Relaxed point defects in HgPb3Ru4O14 (Pmna)

Each is one defect in a periodic cell, named by the atoms that it adds and removes. Nearby atoms may have rearranged, and its site needn't be the most stable one. Unless it was free, the lattice is the bulk crystal's, which may come from another functional.

One O vacancy (Hg4O55Pb12Ru16, net moment 0.6 μB), relaxed in r2SCAN:
87
Lattice="7.3546 -7.2453 0 7.3546 7.2453 0 0 0 10.3244" pbc="T T T"
Ru 3.665 -3.611 0.002
Ru 11.036 -3.613 0.005
Hg 7.356 -0.089 0.03
Ru 3.673 0.01 -0.001
Ru 11.043 0.008 0.001
Hg 7.386 -7.137 0.077
Pb 7.303 -3.695 0.094
O 11.045 1.816 0.738
O 3.679 1.818 0.755
O 7.335 1.582 1.159
O 5.141 -3.251 1.286
O 9.657 -3.176 1.289
O 2.205 -0.372 1.294
O 12.473 -0.441 1.269
O 5.172 3.955 1.293
O 9.62 4.035 1.283
O 4.997 -0.429 1.355
O 9.663 -0.374 1.359
O 7.355 5.42 1.867
O 7.353 -1.909 1.955
Pb 12.963 1.711 2.537
Ru 5.504 -1.827 2.603
Ru 9.2 -1.842 2.602
Pb 1.761 1.652 2.56
Pb 5.503 1.725 2.559
Pb 9.204 1.676 2.564
Ru 5.521 5.4 2.584
Ru 9.173 5.392 2.583
O 11.042 -1.89 3.243
O 3.668 -1.904 3.25
O 13.371 -0.452 3.848
O 1.393 -0.375 3.837
O 8.772 -0.37 3.85
O 11.227 1.613 3.835
O 5.874 -3.282 3.894
O 8.77 -3.209 3.91
O 5.996 -0.426 3.85
O 3.525 1.636 3.854
O 5.881 3.974 3.884
O 8.731 4.05 3.879
O 7.344 1.82 4.45
O 7.344 -5.429 4.481
Pb 3.711 -3.603 5.136
Hg 3.636 0.031 5.124
Hg 11.075 0.03 5.122
Ru 7.355 -3.606 5.186
Pb 11.045 -3.605 5.163
Ru 7.345 0.018 5.176
Ru 14.699 0 5.185
Ru 7.353 3.629 5.179
O 7.351 -1.796 5.914
O 7.345 5.446 5.932
O 3.72 -1.597 6.335
O 11.042 -1.587 6.352
O 8.744 -4.017 6.479
O 5.879 -3.943 6.47
O 1.408 0.382 6.511
O 8.764 0.395 6.492
O 13.358 0.434 6.519
O 6.006 0.456 6.501
O 8.763 3.241 6.459
O 5.871 3.306 6.461
O 3.673 1.907 7.09
O 11.038 1.891 7.11
Pb 1.835 -1.674 7.749
Ru 9.188 1.86 7.749
Ru 5.505 -5.398 7.757
Ru 9.193 -5.386 7.761
Pb 5.521 -1.725 7.758
Pb 9.197 -1.673 7.751
Pb 12.878 -1.688 7.767
Ru 5.515 1.852 7.751
O 7.353 1.915 8.404
O 7.356 -5.399 8.487
O 9.644 -4.02 9.047
O 2.228 0.394 9.043
O 9.63 0.386 9.011
O 12.437 0.432 9.029
O 5.024 0.453 9.013
O 9.628 3.234 9.042
O 5.164 -3.952 9.064
O 5.159 3.305 9.054
O 7.334 5.59 9.074
O 7.36 -1.821 9.279
O 3.67 -1.796 9.584
O 11.049 -1.798 9.582
Pb 7.349 3.641 10.312
